Relaxed structures from a DFT study of the reaction O-H* + (O)2GaMe* → (O)3Ga* + CH4 (later ligand exchange; following O-H* + GaMe3 → O-GaMe2* + CH4 and then O-H* + O-GaMe2* → (O)2GaMe* + CH4; the grafted Ga is bonded to two O of the surface) on amorphous SiO2 with 4.1 OH per nm²

They can include metastable forms and reference structures, such as a clean host or a free molecule. Learned potentials proposed many of the starting structures, and made any amorphous part.

A slab (GaH9O60Si29), relaxed in r2SCAN+rVV10 with the first 34 atoms held:
99
Lattice="12.0481 0 0 -0.1842 12.0409 0 0 0 25" pbc="T T F"
H 6.495 8.504 6
H 1.397 2.37 6.221
H 5.891 4.253 6.189
H 11.44 11.547 6.236
O 0.269 11.59 6.618
O 0.771 2.226 6.933
O 8.161 3.645 7.092
H 10.634 4.226 7.212
Si 6.606 3.958 7.436
Si 6.571 8.685 7.449
Si 0.771 0.764 7.654
O 7.192 10.182 7.744
H 2.94 4.14 7.884
Si 9.444 3.98 8.027
O 5.941 2.668 8.148
O 7.549 7.546 8.092
O 5.076 8.57 8.086
O 2.237 0.405 8.21
O 6.488 5.182 8.481
O 9.145 0.083 8.704
O 11.695 0.874 8.784
O 9.067 5.368 8.81
O 3.884 10.753 8.875
O 9.703 2.679 8.951
Si 7.654 6.183 8.968
Si 7.948 10.878 9
Si 3.326 0.06 9.346
Si 10.2 1.178 9.301
Si 4.285 9.267 9.312
O 8.806 9.659 9.647
O 2.968 8.441 9.835
O 6.863 11.426 10.101
O 5.329 9.28 10.562
O 2.308 11.819 10.685
Si 3.034 4.284 9.33
O 3.045 5.881 9.471
O 4.473 1.158 9.657
Si 5.371 2.503 9.661
O 4.401 3.739 9.996
O 1.83 3.556 10.138
O 7.265 6.328 10.544
Si 2.869 7.018 10.571
O 6.561 2.589 10.764
O 10.367 1.096 10.9
Si 9.18 9.456 11.211
O 1.418 6.769 11.26
O 11.76 3.279 11.543
O 9.016 7.89 11.467
O 4.148 7.044 11.587
O 10.635 10.002 11.568
O 9.068 3.185 11.721
Si 1.328 3.284 11.658
Si 7.099 11.492 11.719
Si 10.477 2.372 11.902
Si 7.727 7.031 11.912
Si 5.009 8.392 11.924
O 7.992 0.855 12.049
Si 7.643 2.434 11.955
Si 1.968 0.245 12.136
O 8.094 10.28 12.106
O 1.943 1.881 12.223
O 0.291 11.763 12.373
O 6.473 7.95 12.499
O 1.775 4.549 12.606
Si 1.205 6.078 12.716
O 5.857 11.402 12.764
Si 11.37 10.582 12.884
O 4.102 9.24 12.952
O 8.206 6.105 13.153
O 2.708 11.54 13.237
O 10.713 1.863 13.403
O 7.129 2.854 13.429
O 11.758 6.013 13.356
O 0.184 9.339 13.461
O 1.947 7.161 13.692
O 10.328 11.29 13.925
Si 3.358 10.256 13.984
O 9.275 8.408 14.087
Si 1.128 8.41 14.391
Si 5.867 11.487 14.42
Si 10.274 0.761 14.503
Si 8.749 6.89 14.496
Si 7.389 2.023 14.818
Ga 7.743 9.061 14.8
O 6.164 0.963 14.931
O 8.736 1.123 14.858
O 2.296 9.42 14.892
Si 11.521 6.183 14.983
O 7.092 10.637 15.035
O 4.487 10.855 14.961
O 9.929 6.066 15.225
O 7.48 7.356 15.429
O 0.144 7.622 15.432
O 11.212 0.855 15.816
O 0.136 4.967 15.822
H 6.978 3.895 15.971
O 7.431 3.054 16.055
H 1.028 5.079 16.154
H 11.203 1.679 16.308

A slab (GaH9O60Si29), relaxed in r2SCAN+rVV10 with the first 34 atoms held:
99
Lattice="12.0481 0 0 -0.1842 12.0409 0 0 0 25" pbc="T T F"
H 6.495 8.504 6
H 1.397 2.37 6.221
H 5.891 4.253 6.189
H 11.44 11.547 6.236
O 0.269 11.59 6.618
O 0.771 2.226 6.933
O 8.161 3.645 7.092
H 10.634 4.226 7.212
Si 6.606 3.958 7.436
Si 6.571 8.685 7.449
Si 0.771 0.764 7.654
O 7.192 10.182 7.744
H 2.94 4.14 7.884
Si 9.444 3.98 8.027
O 5.941 2.668 8.148
O 7.549 7.546 8.092
O 5.076 8.57 8.086
O 2.237 0.405 8.21
O 6.488 5.182 8.481
O 9.145 0.083 8.704
O 11.695 0.874 8.784
O 9.067 5.368 8.81
O 3.884 10.753 8.875
O 9.703 2.679 8.951
Si 7.654 6.183 8.968
Si 7.948 10.878 9
Si 3.326 0.06 9.346
Si 10.2 1.178 9.301
Si 4.285 9.267 9.312
O 8.806 9.659 9.647
O 2.968 8.441 9.835
O 6.863 11.426 10.101
O 5.329 9.28 10.562
O 2.308 11.819 10.685
Si 3.039 4.286 9.328
O 3.056 5.883 9.466
O 4.473 1.158 9.657
Si 5.371 2.503 9.661
O 4.405 3.74 9.997
O 1.835 3.556 10.132
O 7.261 6.332 10.542
Si 2.87 7.016 10.569
O 6.56 2.585 10.767
O 10.37 1.1 10.901
Si 9.176 9.456 11.213
O 1.419 6.758 11.251
O 11.761 3.289 11.529
O 9.016 7.89 11.465
O 4.149 7.046 11.587
O 10.627 10.009 11.576
O 9.065 3.188 11.718
Si 1.331 3.288 11.651
Si 7.097 11.493 11.719
Si 10.478 2.385 11.892
Si 7.727 7.029 11.911
Si 5.008 8.393 11.925
O 7.998 0.852 12.046
Si 7.644 2.432 11.957
Si 1.964 0.247 12.133
O 8.087 10.277 12.107
O 1.938 1.882 12.218
O 0.284 11.769 12.37
O 6.474 7.953 12.504
O 1.777 4.547 12.602
Si 1.206 6.076 12.714
O 5.852 11.41 12.762
Si 11.366 10.589 12.889
O 4.104 9.242 12.955
O 8.206 6.096 13.145
O 2.698 11.537 13.236
O 11.756 6.007 13.346
O 10.721 1.892 13.4
O 7.135 2.844 13.435
O 0.174 9.351 13.476
O 1.942 7.177 13.67
O 10.333 11.309 13.936
Si 3.35 10.254 13.984
O 9.251 8.401 14.087
Si 1.121 8.405 14.392
Si 5.858 11.484 14.418
Si 10.28 0.792 14.492
Si 8.74 6.877 14.495
Si 7.392 2.014 14.824
Ga 7.692 9.029 14.77
O 6.166 0.956 14.938
O 8.736 1.105 14.855
O 2.287 9.421 14.893
Si 11.525 6.172 14.978
O 7.075 10.618 15.027
O 4.475 10.861 14.96
O 9.927 6.06 15.22
O 7.459 7.329 15.418
O 0.134 7.614 15.423
O 11.244 1.079 15.765
H 11.964 4.132 15.807
O 0.25 5.033 15.817
O 7.456 3.038 16.064
H 6.901 3.819 16.055
H 11.183 0.522 16.541

A slab (GaH9O60Si29), relaxed in r2SCAN+rVV10 with the first 34 atoms held:
99
Lattice="12.0481 0 0 -0.1842 12.0409 0 0 0 25" pbc="T T F"
H 6.495 8.504 6
H 1.397 2.37 6.221
H 5.891 4.253 6.189
H 11.44 11.547 6.236
O 0.269 11.59 6.618
O 0.771 2.226 6.933
O 8.161 3.645 7.092
H 10.634 4.226 7.212
Si 6.606 3.958 7.436
Si 6.571 8.685 7.449
Si 0.771 0.764 7.654
O 7.192 10.182 7.744
H 2.94 4.14 7.884
Si 9.444 3.98 8.027
O 5.941 2.668 8.148
O 7.549 7.546 8.092
O 5.076 8.57 8.086
O 2.237 0.405 8.21
O 6.488 5.182 8.481
O 9.145 0.083 8.704
O 11.695 0.874 8.784
O 9.067 5.368 8.81
O 3.884 10.753 8.875
O 9.703 2.679 8.951
Si 7.654 6.183 8.968
Si 7.948 10.878 9
Si 3.326 0.06 9.346
Si 10.2 1.178 9.301
Si 4.285 9.267 9.312
O 8.806 9.659 9.647
O 2.968 8.441 9.835
O 6.863 11.426 10.101
O 5.329 9.28 10.562
O 2.308 11.819 10.685
Si 3.036 4.285 9.329
O 3.049 5.881 9.468
O 4.473 1.158 9.658
Si 5.371 2.503 9.661
O 4.403 3.739 9.997
O 1.832 3.553 10.134
O 7.266 6.331 10.543
Si 2.868 7.016 10.57
O 6.564 2.588 10.761
O 10.368 1.096 10.901
Si 9.176 9.458 11.213
O 1.418 6.76 11.256
O 11.763 3.279 11.541
O 9.016 7.893 11.469
O 4.148 7.045 11.586
O 10.628 10.012 11.573
O 9.07 3.184 11.726
Si 1.332 3.286 11.655
Si 7.096 11.495 11.719
Si 10.479 2.373 11.901
Si 7.727 7.032 11.913
Si 5.007 8.391 11.923
O 7.992 0.855 12.049
Si 7.642 2.435 11.956
Si 1.969 0.248 12.133
O 8.091 10.283 12.108
O 1.943 1.882 12.223
O 0.291 11.768 12.375
O 6.472 7.953 12.5
O 1.78 4.548 12.602
Si 1.211 6.077 12.72
O 5.852 11.407 12.761
Si 11.37 10.585 12.885
O 4.1 9.242 12.95
O 8.205 6.106 13.153
O 2.703 11.544 13.241
O 10.722 1.869 13.406
O 7.121 2.856 13.426
O 11.764 6.008 13.358
O 0.182 9.347 13.469
O 1.951 7.177 13.675
O 10.351 11.302 13.948
Si 3.356 10.255 13.983
O 9.261 8.413 14.091
Si 1.128 8.405 14.391
Si 5.863 11.491 14.418
Si 10.266 0.78 14.512
Si 8.743 6.891 14.499
Si 7.38 2.033 14.82
Ga 7.72 9.054 14.799
O 6.159 0.967 14.929
O 8.732 1.139 14.853
O 2.287 9.43 14.894
Si 11.526 6.179 14.987
O 7.089 10.64 15.029
O 4.483 10.858 14.959
O 9.927 6.071 15.224
O 7.468 7.351 15.428
O 0.14 7.62 15.425
O 0.238 5.039 15.835
O 11.117 1.01 15.871
H 11.891 4.166 15.905
H 6.867 3.839 16.04
H 11.852 0.428 16.066
O 7.428 3.062 16.055

A slab (GaH9O60Si29), relaxed in r2SCAN+rVV10 with the first 34 atoms held:
99
Lattice="12.0481 0 0 -0.1842 12.0409 0 0 0 25" pbc="T T F"
H 6.495 8.504 6
H 1.397 2.37 6.221
H 5.891 4.253 6.189
H 11.44 11.547 6.236
O 0.269 11.59 6.618
O 0.771 2.226 6.933
O 8.161 3.645 7.092
H 10.634 4.226 7.212
Si 6.606 3.958 7.436
Si 6.571 8.685 7.449
Si 0.771 0.764 7.654
O 7.192 10.182 7.744
H 2.94 4.14 7.884
Si 9.444 3.98 8.027
O 5.941 2.668 8.148
O 7.549 7.546 8.092
O 5.076 8.57 8.086
O 2.237 0.405 8.21
O 6.488 5.182 8.481
O 9.145 0.083 8.704
O 11.695 0.874 8.784
O 9.067 5.368 8.81
O 3.884 10.753 8.875
O 9.703 2.679 8.951
Si 7.654 6.183 8.968
Si 7.948 10.878 9
Si 3.326 0.06 9.346
Si 10.2 1.178 9.301
Si 4.285 9.267 9.312
O 8.806 9.659 9.647
O 2.968 8.441 9.835
O 6.863 11.426 10.101
O 5.329 9.28 10.562
O 2.308 11.819 10.685
Si 3.039 4.286 9.328
O 3.055 5.883 9.467
O 4.473 1.158 9.657
Si 5.371 2.502 9.661
O 4.405 3.74 9.997
O 1.834 3.555 10.131
O 7.261 6.332 10.542
Si 2.869 7.016 10.569
O 6.561 2.586 10.766
O 10.37 1.1 10.901
Si 9.175 9.456 11.213
O 1.418 6.758 11.251
O 11.762 3.287 11.531
O 9.015 7.889 11.465
O 4.149 7.045 11.587
O 10.625 10.01 11.577
O 9.066 3.187 11.721
Si 1.332 3.287 11.651
Si 7.096 11.493 11.719
Si 10.479 2.383 11.893
Si 7.727 7.029 11.912
Si 5.007 8.393 11.925
O 7.998 0.852 12.046
Si 7.644 2.431 11.957
Si 1.964 0.246 12.133
O 8.085 10.276 12.107
O 1.939 1.882 12.218
O 0.284 11.768 12.369
O 6.474 7.954 12.504
O 1.779 4.548 12.6
Si 1.206 6.076 12.715
O 5.85 11.412 12.761
Si 11.365 10.589 12.889
O 4.105 9.242 12.956
O 8.206 6.095 13.144
O 2.698 11.536 13.235
O 11.755 6.007 13.346
O 10.723 1.889 13.401
O 7.133 2.842 13.434
O 0.172 9.35 13.476
O 1.941 7.179 13.669
O 10.333 11.31 13.936
Si 3.348 10.253 13.984
O 9.248 8.401 14.087
Si 1.119 8.405 14.393
Si 5.856 11.484 14.418
Si 10.278 0.792 14.494
Si 8.739 6.877 14.495
Si 7.39 2.013 14.823
Ga 7.688 9.028 14.767
O 6.163 0.956 14.939
O 8.733 1.102 14.855
O 2.286 9.42 14.894
Si 11.524 6.171 14.977
O 7.073 10.617 15.025
O 4.473 10.859 14.959
O 9.925 6.06 15.22
O 7.456 7.328 15.418
O 0.131 7.613 15.423
O 11.236 1.077 15.771
H 11.954 4.132 15.816
O 0.244 5.032 15.821
H 6.912 3.825 16.048
O 7.457 3.036 16.064
H 11.079 0.607 16.591
